Relaxed point defects in Si3N4 (P31c)

Each is one defect in a periodic cell, named by the atoms that it adds and removes. Nearby atoms may have rearranged, and its site needn't be the most stable one. Unless it was free, the lattice is the bulk crystal's, which may come from another functional.

One interstitial N atom (N49Si36, net moment 1 μB), relaxed in r2SCAN with the lattice free:
85
Lattice="3.9371 -6.7668 -5.6059 -7.8235 0.0156 -5.5896 3.9051 6.7426 -5.5991" pbc="T T T"
N 0.8 0.079 -15.166
N -0.498 0.29 -15.07
N -1.159 -2.627 -12.495
N 2.833 0.273 -12.527
N -1.702 2.285 -12.518
Si 0.328 -1.729 -12.387
N -0.017 -0.024 -12.414
Si -1.672 0.551 -12.39
Si 1.307 1.125 -12.405
Si -1.317 3.397 -11.252
Si -2.338 -2.849 -11.229
Si 3.609 -0.581 -11.234
N -2.728 -4.514 -11.002
N 1.259 -2.144 -10.995
N 5.241 -0.054 -10.999
N -2.483 -0.003 -10.974
N 1.226 2.113 -10.986
N -2.588 4.554 -10.989
N 2.742 -4.136 -9.655
N -1.695 -2.31 -9.684
N 2.824 -0.309 -9.683
N -1.16 2.61 -9.68
N 2.196 4.408 -9.668
Si 1.302 -1.148 -9.57
Si -1.652 -0.576 -9.564
N -4.952 -0.301 -9.645
N -0.011 -0.012 -9.57
Si 0.325 1.691 -9.566
Si -3.605 -4.898 -9.539
Si 5.911 -0.671 -9.535
Si -2.261 5.425 -9.533
N -0.007 -4.531 -8.714
N -3.931 2.241 -8.696
N 3.906 2.249 -8.711
Si -0.143 -6.236 -8.401
Si 1.576 -3.872 -8.386
Si -1.351 -3.452 -8.402
Si -4.149 0.552 -8.368
Si 3.607 0.569 -8.386
Si -2.333 2.839 -8.394
Si 5.483 2.937 -8.422
Si -5.295 3.269 -8.389
Si 2.551 3.286 -8.392
N 1.203 -2.174 -8.193
N -2.485 0.037 -8.182
N 1.265 2.118 -8.185
N -2.662 4.528 -8.154
N -2.691 -4.505 -8.13
N 5.187 -0.07 -8.124
N -1.135 -2.637 -6.868
N -1.706 2.298 -6.86
N 2.209 -4.419 -6.84
Si 0.32 -1.704 -6.769
N 0.003 -0.002 -6.782
N -4.943 0.308 -6.814
N 2.829 0.337 -6.844
Si -1.623 0.568 -6.768
Si 1.301 1.133 -6.751
N 2.724 4.107 -6.847
Si 2.286 -6.164 -6.708
Si -6.495 1.135 -6.693
Si 4.214 5.024 -6.714
N -3.869 -2.304 -5.988
N 3.916 -2.199 -5.97
N -0.052 4.492 -5.911
Si 2.561 -3.221 -5.614
Si -2.3 -2.936 -5.615
Si -4.039 -0.617 -5.629
Si 3.681 -0.53 -5.601
Si -1.396 3.446 -5.59
Si 1.528 3.833 -5.615
N 1.266 -2.079 -5.396
N -2.419 -0.06 -5.401
N 1.161 2.152 -5.376
N 2.776 -3.903 -4.054
N 2.141 4.392 -4.07
Si 1.326 -1.117 -3.951
N -4.65 -0.536 -4.024
Si -1.633 -0.595 -3.945
N -0.003 -0.002 -3.936
Si 0.286 1.705 -3.938
N 1.169 -2.132 -2.565
N -2.425 0.064 -2.555
N 1.261 2.083 -2.567
N -0.012 -0.006 -1.05
